Relaxed structures from a DFT study of these cases:
- an O vacancy with added 2 H near the interface of amorphous HfO2 on amorphous SiO2
- an O vacancy near the interface of amorphous HfO2 on amorphous SiO2

They can include metastable forms and reference structures, such as a clean host or a free molecule. Learned potentials proposed many of the starting structures, and made any amorphous part.

A periodic cell (H2Hf40O149Si35, charge -2), relaxed in r2SCAN:
226
Lattice="11 0 0 0 11 0 0 0 24.3671" pbc="T T T"
O 7.03 3.694 0.067
Si 7.98 2.373 0.203
Hf 8.049 7.351 0.234
Hf 3.339 10.801 0.206
O 1.228 3.279 0.562
O 0.839 8.771 0.639
O 6.999 1.27 0.924
Hf 4.326 7.634 0.906
O 9.303 2.8 1.077
O 1.665 0.316 1.242
Hf 10.571 4.614 1.2
O 6.245 8.016 1.227
O 8.71 5.806 1.516
O 9.033 8.712 1.466
Hf 7.277 10.101 1.512
Hf 10.836 10.467 1.467
O 4.007 0.938 1.839
O 3.512 9.344 1.833
O 8.988 0.173 1.989
Hf 2.251 2.143 2.08
O 0.638 5.883 2.291
O 4.131 3.405 2.505
O 3.416 6.749 2.452
Hf 5.654 1.995 2.703
O 0.135 1.347 2.875
O 5.852 10.834 2.932
O 7.382 3.029 2.986
Hf 9.23 1.911 3.145
O 0.189 9.174 3.053
O 9.816 4.125 3.238
Hf 1.584 7.642 3.24
Hf 7.886 5.006 3.312
O 7.526 9.144 3.328
O 1.469 3.457 3.398
Hf 9.333 8.303 3.529
Hf 3.745 10.496 3.479
O 5.968 5.51 3.588
Hf 4.018 5.14 3.664
O 2.54 1.034 3.891
O 8.186 0.605 4.371
Hf 0.376 5.004 4.364
O 8.359 6.682 4.372
O 10.924 7.11 4.439
O 2.767 8.812 4.396
O 5.348 1.74 4.62
O 2.186 6 4.576
Hf 6.68 10.095 4.884
Hf 1.136 1.992 5.007
O 10.018 2.357 5.174
O 4.694 10.223 5.199
O 3.916 3.923 5.293
O 9.269 9.105 5.389
O 7.644 4.46 5.485
O 4.45 6.346 5.515
O 6.134 8.176 5.455
O 0.303 0.184 5.673
O 1.311 3.898 5.817
Hf 6.53 6.225 5.883
O 10.182 5.306 6.041
Hf 9.227 0.344 6.082
Hf 4.098 8.42 6.08
Hf 4.491 2.26 6.361
Hf 9.876 7.284 6.407
O 2.458 1.691 6.586
Hf 2.815 5.189 6.573
Hf 9.105 3.643 6.662
O 7.312 10.672 6.705
O 0.668 8.115 6.944
O 8.018 6.88 7.13
O 8.415 1.842 7.164
Hf 0.866 10.121 7.244
O 2.818 9.841 7.277
O 4.923 0.628 7.525
O 3.204 7.063 7.463
O 5.989 2.934 7.58
O 5.052 8.844 7.804
O 9.817 10.344 7.755
O 3.49 3.696 7.902
O 5.721 5.762 7.914
O 10.984 3.114 8.016
O 1.361 5.466 8.005
Hf 6.802 0.985 8.248
Hf 1.841 2.343 8.465
O 8.834 4.37 8.517
O 10.132 6.77 8.563
O 0.906 0.572 8.653
Hf 1.615 7.426 8.723
Hf 4.062 10.37 8.91
Hf 8.027 6.255 9.146
Hf 5.192 4.088 9.193
Hf 4.795 7.372 9.161
Hf 10.825 4.755 9.257
O 0.421 9.013 9.441
O 3.332 1.316 9.464
O 6.727 7.715 9.485
O 6.169 10.453 9.544
O 8.487 1.228 9.646
O 3.13 8.537 9.591
Hf 10.132 10.944 9.707
O 3.788 5.785 9.894
O 6.003 2.256 10.026
O 6.909 4.75 10.203
O 1.433 3.579 10.265
O 1.051 6.275 10.422
H 9.466 5.864 10.521
Hf 7.986 2.983 10.572
Hf 10.246 7.715 10.599
O 9.163 9.492 10.681
O 9.889 3.591 10.879
Hf 7.165 9.157 10.874
O 4.043 3.672 10.98
O 0.006 0.85 11.177
O 5.107 8.284 11.228
O 3.918 10.595 11.198
Hf 4.235 1.694 11.316
Hf 2.603 5.074 11.37
Hf 0.338 2.605 11.86
Si 4.178 9.283 12.102
O 7.245 10.721 12.141
O 2.443 1.953 12.333
O 7.851 2.323 12.385
H 8.886 6.265 12.411
O 10.952 7.757 12.448
O 5.427 1.516 12.87
O 2.862 8.689 12.872
Si 6.978 1.066 12.962
O 0.962 4.364 12.966
O 3.448 5.836 13.021
O 7.22 8.069 12.989
O 5.122 9.677 13.403
Si 8.317 6.974 13.55
Si 1.904 1.463 13.808
O 0.367 1.904 13.765
Si 10.938 7.612 14.033
O 2.109 10.898 13.963
Si 6.094 8.618 14.108
Si 2.289 9.348 14.248
O 9.577 4.178 14.298
Si 0.193 4.591 14.402
Si 4.279 5.974 14.381
O 5.282 7.266 14.423
O 7.435 0.843 14.516
O 7.601 5.883 14.507
O 9.373 7.807 14.455
O 0.366 6.181 14.634
O 5.056 4.559 14.652
O 0.887 8.718 14.709
O 2.799 2.221 14.903
Si 8.377 4.686 15.284
O 6.98 9.331 15.273
O 3.291 9.206 15.52
Si 7.614 10.8 15.704
O 0.68 3.914 15.799
O 3.425 6.21 15.768
O 7.195 3.711 15.857
Si 5.572 3.853 16.023
O 9.149 10.857 16.277
Si 3.335 1.976 16.396
O 4.895 2.41 16.359
O 9.195 5.271 16.546
O 3.002 0.466 16.844
O 0.21 1.461 16.814
O 6.776 0.259 17.005
Si 3.293 9.893 16.978
Si 0.823 2.962 17.087
Si 4.166 6.162 17.211
O 5.043 4.787 17.266
Si 9.939 0.664 17.448
O 2.419 2.879 17.39
O 5.272 7.325 17.442
O 4.714 9.83 17.67
O 2.326 9.047 17.963
Si 8.927 5.692 18.068
O 9.071 1.822 18.228
O 7.612 6.566 18.152
Si 6.113 10.37 18.155
O 0.082 3.48 18.448
O 3.065 6.458 18.366
O 6.962 9.037 18.526
O 10.18 6.549 18.591
Si 6.417 7.512 18.567
O 10.374 10.63 18.627
O 8.659 4.356 18.93
Si 9.635 3.087 19.091
Si 2.59 7.868 19.054
O 5.938 0.274 19.465
O 1.222 7.601 19.809
Si 10.675 7.243 19.954
O 5.91 7.097 20.052
Si 9.881 10.232 20.127
O 3.671 8.382 20.165
O 9.877 8.623 20.252
O 8.384 10.767 20.387
Si 6.981 0.508 20.661
O 9.66 2.793 20.697
O 7.173 2.093 20.803
Si 4.734 7.552 21.081
O 10.466 6.188 21.165
O 10.854 10.92 21.221
Si 8.337 2.831 21.65
O 3.925 6.284 21.672
O 7.814 4.314 22.004
O 6.32 10.939 22.003
O 5.428 8.48 22.229
O 0.962 1.887 22.611
Si 0.398 0.348 22.683
O 5.209 4.254 22.652
Si 10.647 6.594 22.732
O 1.012 7.527 22.691
O 2.589 4.132 22.756
Si 3.874 5.159 22.863
Si 6.158 9.711 23.014
O 1.702 10.297 22.962
O 8.516 2.025 23.055
Si 6.698 4.647 23.152
O 9.412 7.474 23.203
Si 1.975 2.816 23.503
O 6.802 6.176 23.559
Si 1.583 8.71 23.601
O 10.756 5.329 23.735
O 3.189 8.639 23.831
O 7.522 9.341 23.797
O 10.434 0.045 23.909
O 3.137 1.808 24.012
O 3.929 5.949 24.258
O 5.277 10.264 24.266

A periodic cell (H2Hf40O149Si35, charge -1, net moment 1 μB), relaxed in r2SCAN:
226
Lattice="11 0 0 0 11 0 0 0 24.3671" pbc="T T T"
O 7.033 3.685 0.076
Si 7.993 2.368 0.195
Hf 8.058 7.353 0.209
Hf 3.331 10.78 0.211
O 1.227 3.272 0.558
O 0.812 8.753 0.593
O 7.02 1.252 0.92
Hf 4.339 7.627 0.91
O 9.315 2.798 1.074
Hf 10.602 4.614 1.177
O 1.658 0.288 1.258
O 6.259 8.013 1.252
Hf 10.836 10.423 1.428
O 8.729 5.78 1.461
O 9.039 8.698 1.471
Hf 7.285 10.085 1.516
O 4.004 0.914 1.844
O 3.475 9.312 1.856
O 9.014 0.159 1.995
Hf 2.249 2.127 2.067
O 0.638 5.896 2.3
O 4.155 3.388 2.497
O 3.437 6.731 2.463
Hf 5.66 1.972 2.692
O 0.17 1.396 2.889
O 5.847 10.818 2.929
O 7.39 3.007 2.964
O 0.214 9.155 3.039
Hf 9.251 1.899 3.127
O 9.827 4.13 3.231
Hf 7.899 4.976 3.207
Hf 1.62 7.64 3.248
O 1.512 3.485 3.387
O 7.563 9.178 3.352
Hf 9.354 8.303 3.533
Hf 3.738 10.48 3.489
O 5.977 5.497 3.572
Hf 4.02 5.105 3.655
O 2.56 1.037 3.9
O 8.32 6.667 4.285
O 8.201 0.61 4.384
Hf 0.384 5.018 4.354
O 2.781 8.79 4.44
O 10.944 7.118 4.473
O 5.385 1.723 4.627
O 2.212 5.998 4.587
Hf 6.674 10.142 4.875
Hf 1.14 2.013 4.979
O 10.02 2.355 5.166
O 4.688 10.225 5.212
O 3.898 3.893 5.285
O 7.648 4.438 5.428
O 6.143 8.207 5.417
O 9.304 9.082 5.408
O 0.301 0.193 5.627
O 4.514 6.301 5.553
Hf 6.588 6.258 5.705
O 1.304 3.9 5.81
O 10.176 5.31 6.035
Hf 9.231 0.335 6.096
Hf 4.141 8.401 6.11
Hf 4.486 2.241 6.349
Hf 9.92 7.295 6.438
O 2.444 1.655 6.591
Hf 9.086 3.635 6.583
Hf 2.814 5.18 6.572
O 7.329 10.658 6.722
O 0.682 8.155 7.029
O 8.009 6.874 7.053
O 8.422 1.837 7.173
Hf 0.922 10.172 7.178
O 2.864 9.812 7.267
O 4.929 0.607 7.513
O 3.224 7.046 7.462
O 5.984 2.926 7.577
O 9.889 10.316 7.751
O 3.493 3.695 7.903
O 5.111 8.804 7.86
O 0.018 3.072 8
O 1.353 5.48 7.994
O 5.84 5.795 8.085
Hf 6.799 1.009 8.231
Hf 1.845 2.302 8.47
O 8.846 4.32 8.463
O 10.07 6.736 8.555
O 0.946 0.49 8.7
Hf 1.658 7.417 8.752
Hf 4.026 10.372 8.908
Hf 7.955 6.147 9.005
Hf 5.193 4.069 9.218
Hf 10.828 4.705 9.214
Hf 4.891 7.377 9.248
O 3.361 1.315 9.465
O 3.155 8.533 9.598
O 0.388 8.918 9.604
O 6.078 10.501 9.591
O 8.457 1.094 9.661
Hf 10.132 10.756 9.74
O 6.862 7.662 9.764
O 3.783 5.816 9.923
O 6 2.226 10.028
O 1.44 3.545 10.248
O 6.949 4.656 10.193
O 1.025 6.23 10.416
H 9.399 5.784 10.48
Hf 8.002 2.904 10.575
Hf 10.251 7.568 10.646
O 8.996 9.261 10.61
O 9.897 3.539 10.828
O 4.039 3.669 10.992
Hf 7.001 9.369 10.952
O 10.903 0.794 11.181
O 3.86 10.609 11.23
Hf 4.23 1.692 11.332
O 5.076 8.338 11.264
Hf 2.591 5.06 11.386
Hf 0.336 2.555 11.831
Si 4.113 9.308 12.144
H 8.803 6.511 12.224
O 7.309 10.847 12.216
O 2.418 1.915 12.321
O 7.843 2.417 12.439
O 0.016 7.732 12.462
O 5.417 1.563 12.895
O 0.957 4.344 12.932
O 2.833 8.685 12.925
Si 6.977 1.179 13.047
O 3.43 5.866 13.015
O 7.19 8.177 13.007
O 5.102 9.733 13.404
Si 8.29 7.062 13.49
O 0.347 1.907 13.748
Si 1.881 1.456 13.813
Si 10.953 7.59 14.048
O 2.05 10.89 13.99
Si 6.061 8.678 14.142
O 9.575 4.183 14.258
O 7.611 5.878 14.344
Si 2.259 9.349 14.301
Si 0.19 4.567 14.378
Si 4.262 6.013 14.379
O 5.27 7.309 14.421
O 9.376 7.809 14.418
O 7.397 0.937 14.598
O 5.043 4.601 14.634
O 0.372 6.154 14.628
O 0.872 8.694 14.764
O 2.796 2.219 14.884
Si 8.369 4.726 15.215
O 6.946 9.4 15.297
O 3.29 9.23 15.545
O 7.187 3.77 15.812
O 0.661 3.888 15.775
O 3.413 6.249 15.763
Si 7.598 10.856 15.755
Si 5.565 3.893 16.002
O 4.902 2.442 16.324
O 9.147 10.88 16.273
Si 3.345 2.001 16.381
O 9.156 5.365 16.471
O 3.022 0.496 16.85
O 0.231 1.449 16.826
Si 3.298 9.925 17.004
O 6.79 0.296 17.077
Si 0.828 2.961 17.081
O 5.031 4.815 17.249
Si 4.156 6.193 17.209
O 2.428 2.91 17.366
O 5.268 7.35 17.44
Si 9.948 0.665 17.454
O 4.723 9.85 17.68
Si 8.917 5.718 18.019
O 2.325 9.086 17.985
O 9.085 1.826 18.228
O 7.603 6.584 18.155
Si 6.111 10.385 18.202
O 0.09 3.493 18.434
O 3.056 6.488 18.362
O 10.176 6.557 18.559
Si 6.409 7.526 18.575
O 6.959 9.049 18.552
O 10.357 10.615 18.625
O 8.659 4.362 18.851
Si 9.638 3.108 19.07
Si 2.578 7.891 19.062
O 5.912 0.264 19.523
O 1.201 7.622 19.797
Si 10.658 7.244 19.932
O 5.892 7.099 20.053
Si 9.865 10.224 20.126
O 3.654 8.39 20.184
O 9.848 8.614 20.249
O 8.376 10.775 20.407
Si 6.978 0.519 20.695
O 9.655 2.838 20.68
O 7.173 2.106 20.811
O 10.462 6.179 21.139
Si 4.725 7.558 21.086
O 10.856 10.909 21.209
Si 8.341 2.852 21.644
O 3.926 6.289 21.689
O 7.813 4.33 22.015
O 6.33 10.968 22.054
O 5.43 8.492 22.228
O 0.973 1.881 22.599
Si 0.405 0.343 22.664
O 5.208 4.249 22.666
Si 10.662 6.583 22.703
O 1.027 7.517 22.654
O 2.595 4.125 22.762
Si 3.876 5.159 22.872
O 8.534 2.04 23.047
Si 6.156 9.713 23.027
O 1.71 10.293 22.952
Si 6.695 4.645 23.163
O 9.427 7.458 23.191
Si 1.977 2.809 23.498
O 6.787 6.175 23.581
Si 1.587 8.698 23.571
O 10.789 5.325 23.717
O 3.188 8.632 23.839
O 7.524 9.333 23.803
O 10.44 0.046 23.893
O 3.123 1.797 24.041
O 3.927 5.945 24.272
O 5.274 10.232 24.297

A periodic cell (H2Hf40O149Si35, charge +2), relaxed in r2SCAN:
226
Lattice="11 0 0 0 11 0 0 0 24.3671" pbc="T T T"
O 7.038 3.704 0.094
Hf 8.033 7.372 0.108
Si 7.988 2.38 0.185
Hf 3.283 10.758 0.235
O 0.79 8.686 0.504
O 1.192 3.277 0.568
O 7.023 1.262 0.943
Hf 4.335 7.602 0.901
O 9.311 2.811 1.072
Hf 10.61 4.64 1.124
O 6.249 8.026 1.23
O 1.58 0.268 1.284
Hf 10.791 10.321 1.267
O 8.724 5.832 1.434
O 9.041 8.723 1.382
Hf 7.259 10.094 1.473
O 3.958 0.883 1.878
O 3.377 9.259 1.895
O 9.053 0.151 1.971
Hf 2.217 2.116 2.066
O 0.65 5.902 2.282
O 4.189 3.37 2.506
O 3.449 6.702 2.483
Hf 5.66 1.951 2.673
O 5.812 10.792 2.916
O 0.21 1.559 2.978
O 7.381 3.018 2.964
O 0.214 9.139 2.961
Hf 9.255 1.9 3.08
Hf 7.897 4.974 3.118
O 9.818 4.155 3.219
Hf 1.653 7.659 3.197
O 7.559 9.178 3.302
O 1.63 3.556 3.418
Hf 9.349 8.313 3.39
Hf 3.697 10.464 3.502
O 5.967 5.502 3.581
Hf 3.975 5.062 3.651
O 2.558 1.038 3.945
Hf 0.39 5.025 4.31
O 8.327 6.678 4.266
O 8.179 0.618 4.355
O 10.922 7.133 4.406
O 2.732 8.773 4.497
O 5.396 1.688 4.63
O 2.195 6.007 4.614
Hf 6.657 10.151 4.825
Hf 1.106 2.018 4.966
O 9.974 2.346 5.184
O 4.662 10.202 5.227
O 3.878 3.891 5.345
O 9.292 9.111 5.306
O 7.608 4.436 5.42
O 6.151 8.221 5.418
O 4.506 6.303 5.563
Hf 6.56 6.266 5.556
O 0.269 0.197 5.66
O 1.248 3.892 5.84
O 10.163 5.318 6.004
Hf 9.186 0.383 6.072
Hf 4.135 8.374 6.114
Hf 9.823 7.327 6.186
Hf 4.451 2.184 6.301
Hf 9.046 3.653 6.52
O 2.423 1.639 6.619
Hf 2.741 5.156 6.574
O 7.292 10.674 6.692
O 8.037 6.789 7.042
O 8.364 1.864 7.177
O 0.412 8.053 7.195
Hf 0.818 10.103 7.181
O 2.754 9.685 7.361
O 4.875 0.56 7.539
O 3.173 7.006 7.462
O 5.889 2.885 7.595
O 9.807 10.323 7.766
O 5.08 8.74 7.899
O 3.383 3.717 7.981
O 1.2 5.543 8.046
O 0.007 3.034 8.085
Hf 6.759 0.979 8.216
O 5.747 5.761 8.168
O 8.82 4.306 8.443
Hf 1.829 2.239 8.472
O 0.891 0.435 8.685
Hf 1.708 7.423 8.775
Hf 7.717 6.012 8.904
Hf 3.999 10.348 8.932
Hf 5.097 3.987 9.227
Hf 10.786 4.641 9.252
Hf 4.889 7.373 9.34
O 3.31 1.277 9.523
O 9.629 6.454 9.574
O 6.084 10.425 9.597
O 8.419 1.099 9.661
O 3.192 8.514 9.685
O 0.447 8.944 9.668
Hf 10.08 10.837 9.717
O 6.918 7.568 9.882
O 3.72 5.847 10.004
O 5.955 2.19 10.062
O 6.884 4.598 10.201
O 1.37 3.582 10.321
O 1.059 6.303 10.505
Hf 7.959 2.887 10.6
O 9.046 9.271 10.686
O 9.813 3.725 10.933
Hf 10.458 7.765 10.869
O 3.977 3.652 11.009
Hf 7.029 9.368 10.992
O 10.837 0.945 11.131
O 3.92 10.589 11.28
Hf 4.185 1.672 11.397
Hf 2.497 4.991 11.373
O 5.083 8.264 11.393
Hf 0.242 2.63 11.94
H 8.952 6.628 12.175
Si 4.168 9.328 12.239
O 7.3 10.863 12.221
O 2.358 1.921 12.348
O 7.846 2.414 12.461
H 4.147 6.752 12.454
O 0.21 7.794 12.65
O 5.41 1.575 12.923
O 1.119 4.403 13.019
O 3.728 6.045 12.985
O 7.287 8.196 13.024
O 2.889 8.695 13.008
Si 6.97 1.186 13.087
Si 8.381 7.066 13.483
O 5.194 9.74 13.463
O 0.337 1.963 13.819
Si 1.864 1.459 13.861
O 1.963 10.879 13.968
O 7.71 5.798 14.193
Si 0.042 7.596 14.234
Si 6.202 8.732 14.203
O 9.708 4.185 14.253
Si 2.28 9.379 14.377
Si 0.306 4.575 14.482
Si 4.461 6.063 14.513
O 5.454 7.34 14.528
O 9.438 7.762 14.473
O 7.401 0.957 14.625
O 5.109 4.596 14.639
O 0.49 6.156 14.751
O 2.836 2.165 14.915
O 0.94 8.704 14.952
Si 8.45 4.707 15.175
O 7.113 9.435 15.321
O 3.386 9.301 15.534
O 7.262 3.762 15.768
O 3.504 6.272 15.794
Si 7.736 10.906 15.785
O 0.756 3.885 15.858
Si 5.648 3.861 16.013
O 9.309 10.981 16.181
O 4.99 2.408 16.288
Si 3.428 1.982 16.412
O 9.181 5.41 16.419
O 3.101 0.499 16.926
O 0.388 1.45 16.892
Si 3.421 9.932 17.023
O 7.008 0.283 17.165
Si 0.957 2.963 17.174
O 5.096 4.788 17.243
Si 4.2 6.154 17.286
O 2.566 2.941 17.395
Si 10.061 0.685 17.451
O 4.903 9.856 17.543
O 5.276 7.326 17.552
Si 8.963 5.727 17.988
O 2.471 9.054 17.976
O 9.21 1.846 18.228
O 7.611 6.529 18.151
Si 6.234 10.358 18.22
O 3.052 6.416 18.389
O 0.22 3.494 18.518
O 10.209 6.603 18.493
Si 6.461 7.489 18.649
O 7.029 9.003 18.615
O 10.357 10.563 18.581
O 8.765 4.362 18.811
Si 9.738 3.119 19.096
Si 2.627 7.858 19.066
O 5.938 0.229 19.526
O 1.219 7.662 19.762
Si 10.681 7.26 19.886
O 5.966 7.06 20.132
Si 9.879 10.213 20.096
O 3.709 8.341 20.181
O 9.855 8.607 20.247
O 8.407 10.786 20.427
Si 6.997 0.522 20.698
O 9.685 2.854 20.704
O 7.194 2.11 20.79
O 10.479 6.167 21.074
Si 4.761 7.528 21.116
O 10.923 10.911 21.127
Si 8.351 2.855 21.634
O 3.943 6.274 21.724
O 7.815 4.327 22.018
O 6.321 10.998 22.059
O 5.416 8.499 22.258
Si 0.43 0.335 22.59
O 0.989 1.873 22.59
Si 10.674 6.578 22.633
O 1.05 7.498 22.574
O 5.2 4.21 22.684
O 2.591 4.115 22.788
Si 3.879 5.134 22.888
O 1.732 10.286 22.936
O 8.521 2.041 23.048
Si 6.119 9.745 23.022
O 9.435 7.45 23.134
Si 6.687 4.63 23.152
Si 1.96 2.807 23.51
Si 1.606 8.668 23.5
O 6.761 6.169 23.554
O 10.797 5.336 23.677
O 10.423 0.012 23.783
O 3.192 8.618 23.845
O 7.499 9.36 23.79
O 3.075 1.796 24.128
O 3.934 5.916 24.299
O 5.246 10.26 24.312

A periodic cell (H2Hf40O149Si35, charge +2), relaxed in r2SCAN:
226
Lattice="11 0 0 0 11 0 0 0 24.3671" pbc="T T T"
O 7.032 3.686 0.1
Hf 8.03 7.362 0.105
Si 8.001 2.377 0.194
Hf 3.265 10.745 0.246
O 0.788 8.666 0.495
O 1.186 3.268 0.571
Hf 4.337 7.595 0.896
O 7.041 1.255 0.951
O 9.313 2.817 1.091
Hf 10.625 4.633 1.151
O 6.25 8.014 1.227
O 1.566 0.263 1.317
Hf 10.784 10.287 1.253
O 9.056 8.717 1.376
O 8.722 5.841 1.465
Hf 7.28 10.092 1.474
O 3.964 0.876 1.881
O 3.377 9.251 1.909
O 9.075 0.155 1.99
Hf 2.228 2.124 2.072
O 0.648 5.913 2.311
O 4.205 3.368 2.491
O 3.471 6.691 2.494
Hf 5.679 1.947 2.65
O 5.85 10.786 2.911
O 0.224 1.624 3.013
O 7.399 3.01 2.994
O 0.218 9.109 2.957
Hf 9.261 1.902 3.113
Hf 7.913 4.976 3.138
Hf 1.681 7.657 3.209
O 9.831 4.155 3.25
O 7.582 9.148 3.29
O 1.665 3.593 3.42
Hf 9.363 8.272 3.39
Hf 3.729 10.472 3.502
O 5.99 5.459 3.636
Hf 3.988 5.045 3.659
O 2.589 1.055 3.971
Hf 0.386 5.039 4.347
O 8.353 6.639 4.306
O 8.221 0.614 4.393
O 10.947 7.13 4.443
O 2.741 8.792 4.508
O 5.402 1.671 4.596
O 2.21 6.014 4.637
Hf 6.72 10.117 4.826
Hf 1.111 2.052 4.953
O 4.723 10.173 5.201
O 9.945 2.384 5.276
O 3.852 3.859 5.339
O 9.288 9.088 5.298
O 6.204 8.184 5.435
O 0.247 0.229 5.534
O 7.627 4.413 5.543
Hf 6.588 6.221 5.634
O 4.529 6.266 5.574
O 1.248 3.901 5.857
Hf 9.198 0.426 6.141
O 10.159 5.324 6.075
Hf 4.191 8.358 6.103
Hf 9.873 7.359 6.214
Hf 4.44 2.134 6.257
O 2.38 1.601 6.644
Hf 2.772 5.149 6.572
Hf 9.062 3.664 6.656
O 7.338 10.681 6.693
Hf 0.964 10.178 7.005
O 8.097 6.86 7.101
O 0.496 8.131 7.157
O 2.837 9.613 7.256
O 8.445 1.848 7.406
O 4.869 0.538 7.513
O 5.821 2.894 7.506
O 3.283 6.964 7.513
O 10.027 10.318 7.71
O 5.133 8.776 7.872
O 3.371 3.717 8.01
O 1.206 5.591 7.996
O 0.027 3.069 8.139
O 5.874 5.772 8.135
Hf 6.733 0.924 8.266
Hf 1.845 2.249 8.524
O 8.771 4.347 8.633
O 1.158 0.312 8.682
Hf 1.729 7.451 8.712
Hf 3.908 10.38 8.916
Hf 7.794 6.217 8.984
Hf 5.145 4.001 9.174
Hf 10.883 4.7 9.298
Hf 4.91 7.398 9.279
O 8.258 0.049 9.521
O 3.422 1.358 9.567
O 9.739 6.543 9.572
O 3.226 8.507 9.617
O 5.785 10.544 9.735
Hf 10.29 10.632 9.693
O 6.434 2.372 9.842
O 0.576 8.899 9.771
O 6.901 7.802 9.872
O 3.874 5.749 9.954
O 1.417 3.575 10.355
O 6.831 4.933 10.402
O 1.2 6.275 10.474
Hf 7.965 3.368 10.672
O 10.602 1.225 10.795
Hf 7.365 9.735 10.762
O 9.352 9.21 10.947
O 4.074 3.541 11.009
O 9.888 4.002 11.041
Hf 10.65 7.672 11.022
O 3.655 10.484 11.329
Hf 2.691 5.022 11.409
Hf 3.963 1.573 11.53
O 4.734 7.97 11.517
Hf 0.188 2.703 11.933
H 4.488 7.145 12.014
H 9.023 6.639 12.118
O 7.427 10.968 12.241
Si 4.023 9.268 12.304
O 2.207 1.813 12.446
O 7.836 2.573 12.44
O 5.431 1.579 12.798
O 0.403 7.567 12.797
O 3.601 5.994 12.934
O 7.323 8.239 12.877
Si 7.01 1.3 13.043
O 1.024 4.344 13.089
O 2.852 8.673 13.228
O 5.212 9.775 13.297
Si 8.382 7.109 13.389
O 0.113 1.899 13.766
Si 1.592 1.301 13.924
O 1.511 10.714 13.91
Si 6.219 8.75 14.028
O 7.665 5.845 14.065
O 9.6 4.207 14.326
O 5.416 7.39 14.335
Si 4.376 6.127 14.367
Si 0.052 7.472 14.365
O 9.446 7.758 14.404
Si 0.212 4.505 14.534
Si 2.137 9.372 14.514
O 7.385 1.06 14.595
O 5.052 4.668 14.567
O 2.646 1.799 15.012
O 0.407 6.044 14.966
Si 8.327 4.806 15.154
O 0.924 8.55 15.164
O 7.086 9.473 15.169
O 3.258 9.624 15.623
O 7.17 3.814 15.712
O 3.567 6.429 15.75
Si 7.639 10.934 15.712
O 0.606 3.699 15.861
Si 5.554 3.905 15.919
O 4.902 2.438 16.097
O 9.187 10.945 16.21
Si 3.404 1.953 16.443
O 8.894 5.633 16.413
O 0.378 1.297 16.927
O 6.759 0.257 17.018
Si 0.911 2.839 17.184
O 4.974 4.742 17.19
Si 4.324 6.24 17.198
Si 3.387 10.006 17.188
O 3.336 0.598 17.291
O 2.517 2.959 17.341
O 5.641 7.163 17.368
Si 10.018 0.564 17.468
O 4.83 9.589 17.706
Si 8.96 5.683 18.025
O 2.345 9.175 18.087
Si 6.195 10.283 18.16
O 9.181 1.699 18.285
O 3.285 6.649 18.357
O 10.325 6.406 18.475
O 7.149 9.011 18.473
O 0.214 3.34 18.553
O 8.759 4.212 18.632
O 10.323 10.421 18.568
O 7.795 6.523 18.682
Si 6.566 7.506 18.654
Si 9.711 3.012 19.084
Si 2.628 7.941 19.113
O 5.977 0.149 19.485
O 1.258 7.493 19.752
Si 10.716 7.125 19.868
O 5.829 7.255 20.068
Si 9.88 10.093 20.098
O 9.9 8.486 20.225
O 3.572 8.459 20.337
O 8.412 10.656 20.474
Si 7.01 0.429 20.68
O 9.653 2.847 20.702
O 7.207 2.018 20.781
O 10.488 6.08 21.097
Si 4.68 7.591 21.143
O 10.921 10.836 21.116
Si 8.323 2.811 21.632
O 3.933 6.267 21.704
O 7.759 4.277 21.997
O 6.286 10.941 22.032
O 5.39 8.454 22.342
Si 0.42 0.306 22.572
O 0.976 1.849 22.582
Si 10.668 6.556 22.635
O 1.039 7.486 22.564
O 5.172 4.201 22.703
O 2.57 4.104 22.786
Si 3.855 5.135 22.877
O 1.729 10.274 22.939
Si 6.101 9.729 23.044
O 8.524 2.027 23.058
O 9.423 7.432 23.119
Si 6.666 4.605 23.156
Si 1.942 2.791 23.505
Si 1.601 8.653 23.49
O 6.772 6.14 23.565
O 10.794 5.343 23.714
O 7.494 9.358 23.8
O 10.417 10.989 23.774
O 3.183 8.615 23.855
O 3.054 1.784 24.138
O 3.908 5.924 24.285
O 5.236 10.268 24.328
